Relaxed structures from a DFT study of an N vacancy near the interface of pseudomorphic Al0.25Ga0.75N on GaN(0001)

They can include metastable forms and reference structures, such as a clean host or a free molecule. Learned potentials proposed many of the starting structures, and made any amorphous part.

A periodic cell (Al40Ga280N319, net moment 1 μB), relaxed in HSE06:
639
Lattice="12.7344 11.0283 0 -12.7344 11.0283 0 0 0 25.7721" pbc="T T T"
N -0.004 1.839 0.711
N -4.782 4.593 0.714
N -1.593 4.592 0.711
N 1.587 4.593 0.709
N 4.773 4.592 0.706
N -0.001 7.349 0.663
N -6.371 7.352 0.668
N -3.187 7.353 0.712
N 3.179 7.352 0.706
N 6.364 7.351 0.667
N -11.144 10.108 0.713
N -7.964 10.108 0.711
N -4.776 10.107 0.711
N -1.597 10.106 0.71
N 1.59 10.107 0.71
N 4.77 10.107 0.712
N 7.957 10.107 0.714
N 11.137 10.107 0.715
N -9.554 12.867 0.663
N -6.37 12.867 0.71
N -3.187 12.864 0.667
N -0.003 12.867 0.711
N 3.18 12.865 0.668
N 6.363 12.867 0.714
N 9.546 12.865 0.672
N -4.78 15.621 0.711
N -1.593 15.621 0.712
N 1.586 15.622 0.713
N 4.773 15.622 0.713
N -3.187 18.381 0.713
N -0.003 18.38 0.669
N 3.18 18.382 0.712
Ga -3.187 3.67 1.336
Ga -0.003 3.675 1.346
Ga 3.181 3.67 1.333
Ga -4.784 6.436 1.336
Ga -1.589 6.434 1.333
Ga 1.584 6.434 1.333
Ga 4.776 6.434 1.331
Ga -9.554 9.19 1.348
Ga -6.371 9.184 1.335
Ga -3.187 9.189 1.347
Ga -0.003 9.182 1.332
Ga 3.18 9.188 1.345
Ga 6.363 9.183 1.335
Ga 9.547 9.189 1.35
Ga -4.774 11.949 1.334
Ga -1.6 11.948 1.334
Ga 1.593 11.948 1.335
Ga 4.766 11.949 1.336
Ga 7.959 11.949 1.338
Ga 11.135 11.949 1.336
Ga -11.141 11.951 1.333
Ga -7.968 11.95 1.333
Ga -6.371 14.703 1.345
Ga -3.187 14.697 1.335
Ga -0.003 14.703 1.348
Ga 3.18 14.698 1.336
Ga -4.783 17.462 1.335
Ga -1.59 17.463 1.336
Ga 1.584 17.464 1.336
Ga 4.777 17.464 1.336
Ga -0.003 20.212 1.336
Ga 6.363 14.704 1.35
N -3.186 3.674 3.294
N -0.002 3.676 3.3
N 3.182 3.674 3.291
N -4.779 6.434 3.294
N -1.592 6.434 3.292
N 1.588 6.434 3.291
N 4.775 6.433 3.29
N -9.553 9.19 3.301
N -6.369 9.188 3.293
N -3.186 9.19 3.3
N -0.002 9.187 3.291
N 3.181 9.189 3.299
N 6.365 9.188 3.293
N 9.549 9.19 3.302
N -11.143 11.948 3.292
N -7.963 11.948 3.291
N -4.776 11.948 3.292
N -1.596 11.947 3.292
N 1.591 11.948 3.292
N 4.771 11.948 3.293
N 7.958 11.948 3.295
N 11.139 11.948 3.294
N -6.369 14.704 3.299
N -3.186 14.701 3.292
N -0.002 14.704 3.301
N 3.181 14.702 3.294
N 6.365 14.704 3.303
N -4.779 17.462 3.292
N -1.592 17.462 3.294
N 1.588 17.462 3.294
N 4.775 17.462 3.294
N -0.002 20.216 3.294
Ga -0.002 1.837 3.929
Ga -4.777 4.596 3.931
Ga -1.594 4.595 3.929
Ga 1.591 4.595 3.928
Ga 4.773 4.595 3.928
Ga -6.369 7.352 3.934
Ga -3.185 7.351 3.929
Ga -0.002 7.351 3.932
Ga 3.182 7.35 3.928
Ga 6.365 7.351 3.931
Ga -11.145 10.11 3.93
Ga -7.96 10.11 3.929
Ga -4.778 10.109 3.929
Ga -1.593 10.109 3.929
Ga 1.589 10.109 3.928
Ga 4.774 10.109 3.929
Ga 7.956 10.109 3.931
Ga 11.142 10.11 3.931
Ga -9.553 12.866 3.932
Ga -6.369 12.865 3.928
Ga -3.186 12.865 3.932
Ga -0.002 12.865 3.929
Ga 3.181 12.866 3.933
Ga 6.365 12.865 3.931
Ga 9.549 12.866 3.934
Ga -4.777 15.623 3.928
Ga -1.595 15.623 3.93
Ga 1.591 15.624 3.93
Ga 4.772 15.624 3.931
Ga -3.186 18.379 3.93
Ga -0.002 18.38 3.934
Ga 3.182 18.38 3.931
N -0.001 1.838 5.887
N -4.776 4.596 5.888
N -1.593 4.596 5.887
N 1.591 4.596 5.886
N 4.774 4.595 5.885
N -6.368 7.353 5.89
N -3.184 7.352 5.887
N -0.001 7.352 5.888
N 3.183 7.352 5.885
N 6.367 7.353 5.887
N -11.144 10.11 5.887
N -7.959 10.11 5.887
N -4.777 10.109 5.887
N -1.593 10.109 5.886
N 1.59 10.11 5.885
N 4.775 10.11 5.886
N 7.958 10.11 5.888
N 11.142 10.11 5.888
N -9.552 12.866 5.888
N -6.368 12.866 5.885
N -3.184 12.866 5.888
N -0.001 12.866 5.886
N 3.182 12.867 5.889
N 6.366 12.867 5.888
N 9.55 12.867 5.89
N -4.776 15.624 5.885
N -1.593 15.624 5.887
N 1.591 15.624 5.887
N 4.774 15.624 5.888
N -3.184 18.381 5.887
N -0.001 18.381 5.889
N 3.183 18.381 5.888
Ga -3.184 3.677 6.524
Ga -0.001 3.677 6.523
Ga 3.183 3.677 6.521
Ga -4.776 6.433 6.524
Ga -1.593 6.433 6.523
Ga 1.591 6.433 6.521
Ga 4.775 6.433 6.52
Ga -9.552 9.191 6.524
Ga -6.368 9.191 6.524
Ga -3.184 9.19 6.523
Ga -0.001 9.191 6.522
Ga 3.183 9.191 6.521
Ga 6.366 9.191 6.522
Ga 9.55 9.191 6.523
Ga -11.144 11.948 6.523
Ga -7.959 11.947 6.522
Ga -4.776 11.947 6.522
Ga -1.592 11.947 6.522
Ga 1.59 11.947 6.522
Ga 4.775 11.948 6.523
Ga 7.958 11.948 6.524
Ga 11.142 11.948 6.524
Ga -6.367 14.704 6.521
Ga -3.184 14.705 6.522
Ga -0.001 14.705 6.523
Ga 3.183 14.705 6.524
Ga 6.366 14.705 6.524
Ga -4.775 17.461 6.521
Ga -1.593 17.462 6.523
Ga 1.591 17.462 6.524
Ga 4.774 17.462 6.524
Ga -0.001 20.22 6.524
N -3.183 3.678 8.481
N 0.001 3.677 8.482
N 3.185 3.677 8.478
N -4.775 6.434 8.481
N -1.592 6.434 8.479
N 1.592 6.435 8.478
N 4.777 6.434 8.476
N -9.551 9.192 8.482
N -6.367 9.191 8.48
N -3.183 9.19 8.482
N 0 9.192 8.478
N 3.184 9.193 8.479
N 6.368 9.192 8.478
N 9.552 9.192 8.482
N -11.143 11.948 8.479
N -7.958 11.947 8.479
N -4.775 11.947 8.479
N -1.591 11.948 8.479
N 1.592 11.948 8.478
N 4.776 11.949 8.479
N 7.96 11.949 8.481
N 11.143 11.949 8.481
N -6.365 14.704 8.479
N -3.183 14.705 8.478
N 0.001 14.705 8.481
N 3.184 14.706 8.48
N 6.368 14.706 8.483
N -4.774 17.462 8.477
N -1.591 17.462 8.479
N 1.592 17.463 8.48
N 4.775 17.463 8.481
N 0 20.221 8.481
Ga 0.001 1.838 9.117
Ga -4.773 4.597 9.118
Ga -1.592 4.597 9.117
Ga 1.594 4.597 9.114
Ga 4.777 4.597 9.111
Ga -6.367 7.353 9.115
Ga -3.183 7.351 9.117
Ga -0.001 7.354 9.111
Ga 3.186 7.353 9.111
Ga 6.369 7.354 9.111
Ga -11.143 10.112 9.118
Ga -7.957 10.111 9.117
Ga -4.776 10.11 9.117
Ga -1.591 10.111 9.116
Ga 1.591 10.111 9.114
Ga 4.777 10.112 9.114
Ga 7.959 10.112 9.116
Ga 11.144 10.112 9.118
Ga -9.55 12.866 9.112
Ga -6.366 12.865 9.115
Ga -3.183 12.867 9.113
Ga 0 12.866 9.116
Ga 3.184 12.868 9.113
Ga 6.368 12.867 9.116
Ga 9.552 12.868 9.117
Ga -4.773 15.625 9.114
Ga -1.592 15.625 9.116
Ga 1.593 15.625 9.117
Ga 4.774 15.626 9.117
Ga -3.183 18.381 9.115
Ga 0 18.382 9.115
Ga 3.184 18.381 9.118
N 0.002 1.839 11.075
N -4.77 4.598 11.077
N -1.592 4.598 11.075
N 1.598 4.599 11.073
N 4.778 4.599 11.068
N -3.181 7.349 11.076
N -6.366 7.353 11.07
N -0.001 7.354 11.066
N 3.188 7.354 11.068
N 6.371 7.355 11.065
N -11.144 10.114 11.076
N -7.956 10.111 11.075
N -4.776 10.11 11.075
N -1.589 10.111 11.074
N 1.59 10.112 11.072
N 4.78 10.114 11.071
N 7.959 10.114 11.073
N 11.147 10.115 11.077
N -9.55 12.865 11.066
N -6.365 12.864 11.072
N -3.183 12.867 11.068
N 0.001 12.865 11.073
N 3.184 12.868 11.068
N 6.369 12.866 11.073
N 9.554 12.869 11.073
N -4.77 15.626 11.071
N -1.592 15.627 11.073
N 1.595 15.627 11.074
N 4.774 15.627 11.075
N -3.181 18.38 11.073
N 0.001 18.384 11.069
N 3.184 18.381 11.075
Ga -3.18 3.677 11.716
Ga 0.003 3.679 11.698
Ga 3.191 3.674 11.702
Ga -4.776 6.436 11.714
Ga -1.588 6.434 11.714
Ga 1.593 6.442 11.702
Ga 4.781 6.437 11.705
Ga -9.551 9.193 11.703
Ga -6.366 9.189 11.713
Ga -3.182 9.19 11.702
Ga 0.001 9.19 11.711
Ga 3.186 9.194 11.696
Ga 6.369 9.191 11.709
Ga 9.552 9.193 11.7
Ga -7.959 11.949 11.711
Ga -4.772 11.948 11.712
Ga -1.593 11.949 11.711
Ga -11.14 11.952 11.714
Ga 1.594 11.95 11.711
Ga 4.775 11.951 11.71
Ga 7.962 11.951 11.712
Ga 11.144 11.952 11.716
Ga -6.363 14.705 11.697
Ga -3.181 14.703 11.71
Ga 0.001 14.706 11.7
Ga 3.184 14.704 11.712
Ga 6.368 14.707 11.701
Ga -4.775 17.464 11.709
Ga -1.588 17.464 11.711
Ga 1.591 17.465 11.713
Ga 4.778 17.465 11.713
Ga 0.002 20.219 11.714
N 3.187 9.196 13.644
N 9.553 9.194 13.648
N -6.36 14.704 13.644
N 0.002 14.705 13.648
N 6.369 14.708 13.649
N -3.175 3.647 13.682
N 3.197 3.641 13.66
N 0.009 3.683 13.651
N -1.558 6.446 13.679
N -4.803 6.453 13.676
N 1.567 6.463 13.66
N 4.811 6.454 13.665
N -9.553 9.196 13.652
N -6.366 9.157 13.674
N -3.181 9.187 13.652
N 0.001 9.157 13.671
N 6.37 9.159 13.67
N -11.115 11.972 13.679
N -7.987 11.965 13.672
N -4.743 11.963 13.673
N -1.621 11.964 13.672
N 1.623 11.966 13.671
N 4.747 11.969 13.671
N 7.991 11.969 13.672
N 11.12 11.972 13.682
N -3.18 14.669 13.671
N 3.184 14.672 13.673
N -4.801 17.481 13.669
N -1.559 17.481 13.672
N 1.563 17.482 13.674
N 4.805 17.483 13.674
N 0.003 20.188 13.675
Ga 0.003 1.852 14.299
Ga -4.776 4.597 14.291
Ga -1.579 4.593 14.299
Ga 1.611 4.607 14.257
Ga 4.787 4.598 14.281
Al -6.366 7.353 14.278
Ga -3.179 7.351 14.296
Al 0.003 7.354 14.274
Ga 3.192 7.361 14.281
Al 6.372 7.355 14.271
Ga -11.142 10.116 14.296
Ga -7.96 10.11 14.291
Ga -4.771 10.106 14.292
Ga -1.592 10.108 14.29
Ga 1.595 10.11 14.288
Ga 4.777 10.113 14.287
Ga 7.962 10.111 14.289
Ga 11.143 10.111 14.291
Al -9.548 12.869 14.274
Ga -6.364 12.868 14.288
Al -3.182 12.866 14.275
Ga 0 12.869 14.289
Al 3.184 12.869 14.275
Ga 6.368 12.872 14.289
Al 9.551 12.869 14.278
Ga -4.772 15.624 14.287
Ga -1.588 15.624 14.289
Ga 1.591 15.625 14.29
Ga 4.777 15.626 14.29
Ga -3.181 18.385 14.288
Al 0.001 18.384 14.277
Ga 3.183 18.387 14.292
N -4.803 4.577 16.246
N 1.605 4.603 16.206
N 4.823 4.583 16.235
N 0.001 7.349 16.169
N -6.366 7.352 16.173
N 3.198 7.398 16.235
N 6.374 7.356 16.166
N -7.99 10.094 16.247
N -4.741 10.085 16.249
N -1.622 10.088 16.247
N 1.622 10.091 16.244
N 4.749 10.097 16.242
N 7.99 10.094 16.244
N 11.113 10.099 16.245
N -9.552 12.869 16.169
N -6.365 12.899 16.245
N -3.183 12.864 16.17
N -0.001 12.901 16.245
N 3.181 12.868 16.17
N 6.365 12.905 16.245
N 9.547 12.867 16.169
N -4.799 15.607 16.242
N -1.56 15.607 16.245
N 1.56 15.609 16.246
N 4.803 15.61 16.246
N -3.181 18.418 16.244
N 0 18.386 16.172
N 3.18 18.424 16.249
N 0 1.907 16.28
N -1.534 4.563 16.279
N -3.173 7.374 16.255
N -11.118 10.11 16.255
Al 0.068 3.717 16.824
Ga 3.209 3.671 16.84
Ga 4.791 6.441 16.843
Ga 1.6 6.457 16.84
Al -9.557 9.201 16.849
Al -3.18 9.18 16.849
Ga 0 9.179 16.85
Al 3.189 9.196 16.843
Ga 6.368 9.184 16.848
Al 9.55 9.192 16.845
Ga -4.767 11.947 16.85
Ga -1.6 11.948 16.849
Ga 1.597 11.951 16.849
Ga 4.767 11.955 16.849
Al -6.358 14.704 16.843
Ga -3.18 14.695 16.849
Al 0 14.704 16.845
Ga 3.181 14.698 16.849
Al 6.365 14.707 16.846
Ga -4.779 17.466 16.847
Ga -1.584 17.467 16.849
Ga -3.186 3.661 16.856
Ga -4.782 6.435 16.853
Ga -1.572 6.426 16.869
Ga -6.369 9.182 16.851
Ga -11.14 11.971 16.869
Ga -7.967 11.953 16.85
Ga 7.961 11.952 16.851
Ga 11.126 11.957 16.856
Ga 1.583 17.469 16.85
Ga 4.779 17.47 16.851
Ga -0.003 20.216 16.853
N -9.572 9.214 18.742
N -3.178 9.161 18.741
N 3.187 9.197 18.734
N 9.54 9.18 18.737
N -6.357 14.7 18.734
N -0.003 14.701 18.737
N 6.347 14.706 18.738
N -3.236 3.619 18.801
N 3.219 3.641 18.791
N -4.813 6.449 18.809
N -1.535 6.363 18.823
N 1.58 6.482 18.79
N 4.816 6.454 18.8
N -0.008 9.136 18.806
N -6.374 9.153 18.807
N 6.363 9.151 18.805
N 11.064 11.934 18.801
N -11.176 12.034 18.823
N -8.008 11.968 18.806
N -4.746 11.955 18.807
N -1.628 11.957 18.806
N 1.617 11.96 18.806
N 4.734 11.968 18.805
N 7.969 11.957 18.807
N -3.181 14.661 18.805
N 3.174 14.667 18.806
N -4.808 17.475 18.804
N -1.56 17.479 18.807
N 1.555 17.483 18.807
N 4.798 17.488 18.808
N -0.006 20.184 18.809
Ga 1.561 4.578 19.298
Ga -0.122 1.937 19.432
Ga -1.568 4.442 19.431
Ga -4.804 4.591 19.415
Ga 4.796 4.596 19.408
Ga -3.169 7.319 19.413
Al 0.003 7.327 19.407
Al -6.372 7.353 19.411
Ga 3.197 7.367 19.408
Al 6.37 7.351 19.407
Ga -11.164 10.142 19.414
Ga -7.974 10.11 19.412
Ga -4.766 10.091 19.41
Ga -1.6 10.094 19.411
Ga 1.593 10.096 19.407
Ga 4.767 10.109 19.41
Ga 7.958 10.1 19.411
Ga 11.123 10.091 19.415
Al -9.57 12.881 19.408
Ga -6.374 12.87 19.407
Al -3.187 12.86 19.409
Ga -0.005 12.87 19.41
Al 3.175 12.865 19.409
Ga 6.354 12.876 19.412
Al 9.524 12.854 19.412
Ga -4.778 15.615 19.41
Ga -1.586 15.617 19.41
Ga 1.579 15.621 19.411
Ga 4.768 15.624 19.411
Ga -3.187 18.382 19.411
Al -0.002 18.383 19.411
Ga 3.173 18.403 19.411
N 1.538 4.564 21.307
N -0.005 7.347 21.296
N 6.365 7.35 21.298
N -6.372 7.351 21.3
N -9.557 12.865 21.296
N -3.187 12.863 21.298
N 3.176 12.865 21.299
N 9.538 12.861 21.302
N -0.005 18.381 21.3
N -0.013 1.87 21.391
N -4.818 4.574 21.372
N -1.571 4.569 21.39
N 4.805 4.576 21.365
N -3.186 7.382 21.368
N 3.182 7.386 21.365
N -11.118 10.095 21.369
N -7.996 10.091 21.369
N -4.746 10.085 21.367
N -1.627 10.086 21.368
N 1.62 10.086 21.366
N 4.738 10.089 21.368
N 7.985 10.087 21.37
N 11.102 10.086 21.372
N -6.371 12.901 21.365
N -0.005 12.901 21.368
N 6.358 12.903 21.37
N -4.81 15.601 21.368
N -1.563 15.603 21.369
N 1.554 15.605 21.369
N 4.799 15.606 21.369
N -3.188 18.414 21.369
N 3.177 18.421 21.368
Ga 3.168 3.671 21.947
Ga 1.58 6.422 21.947
Ga -3.198 3.66 21.979
Al -0.006 3.673 21.972
Ga -4.788 6.435 21.974
Ga -1.587 6.431 21.969
Ga 4.781 6.435 21.97
Al -9.558 9.193 21.971
Ga -6.372 9.181 21.971
Al -3.186 9.184 21.97
Ga -0.003 9.175 21.969
Al 3.179 9.186 21.971
Ga 6.362 9.178 21.972
Al 9.543 9.186 21.976
Ga -4.772 11.947 21.969
Ga -1.603 11.947 21.971
Ga 1.594 11.947 21.97
Ga 4.76 11.949 21.973
Ga 7.954 11.947 21.975
Ga 11.119 11.946 21.98
Ga -11.142 11.954 21.97
Ga -7.973 11.953 21.969
Al -6.371 14.701 21.971
Ga -3.187 14.692 21.971
Al -0.005 14.702 21.973
Ga 3.176 14.694 21.972
Al 6.357 14.703 21.976
Ga -4.786 17.462 21.972
Ga -1.588 17.464 21.973
Ga 1.579 17.466 21.972
Ga 4.776 17.467 21.972
Ga -0.006 20.21 21.974
N -3.191 3.633 23.935
N 3.176 3.638 23.912
N -0.001 3.676 23.866
N 1.554 6.446 23.912
N -4.814 6.451 23.93
N -1.561 6.451 23.928
N 4.807 6.451 23.926
N -6.372 9.15 23.928
N -0.003 9.147 23.926
N 6.362 9.148 23.929
N -9.556 9.191 23.865
N -3.188 9.187 23.864
N 3.179 9.188 23.864
N 9.545 9.188 23.869
N -11.113 11.966 23.929
N -7.998 11.967 23.926
N -4.745 11.964 23.927
N -1.63 11.964 23.928
N 1.621 11.964 23.928
N 4.735 11.965 23.93
N 7.986 11.964 23.932
N 11.1 11.964 23.935
N -6.371 14.702 23.864
N -3.187 14.662 23.928
N -0.004 14.702 23.867
N 3.178 14.663 23.929
N 6.36 14.703 23.869
N -4.814 17.479 23.929
N -1.561 17.479 23.93
N 1.553 17.48 23.929
N 4.804 17.481 23.929
N -0.005 20.178 23.931
Ga -0.005 1.842 24.528
Ga -4.786 4.591 24.534
Ga -1.591 4.59 24.528
Ga 1.585 4.591 24.528
Ga 4.773 4.59 24.523
Al -0.002 7.347 24.533
Al 6.363 7.35 24.54
Al -6.372 7.351 24.54
Ga -3.187 7.354 24.53
Ga 3.178 7.353 24.523
Ga -11.143 10.107 24.531
Ga -7.968 10.107 24.529
Ga -4.774 10.104 24.529
Ga -1.6 10.103 24.528
Ga 1.592 10.104 24.529
Ga 4.766 10.104 24.53
Ga 7.958 10.104 24.533
Ga 11.133 10.104 24.534
Al -9.556 12.868 24.533
Ga -6.371 12.869 24.528
Al -3.187 12.863 24.539
Ga -0.004 12.869 24.53
Al 3.178 12.864 24.54
Ga 6.36 12.87 24.533
Al 9.543 12.863 24.545
Ga -4.784 15.618 24.53
Ga -1.591 15.619 24.531
Ga 1.583 15.62 24.531
Ga 4.774 15.62 24.532
Ga -3.188 18.383 24.532
Al -0.004 18.379 24.541
Ga 3.179 18.386 24.531
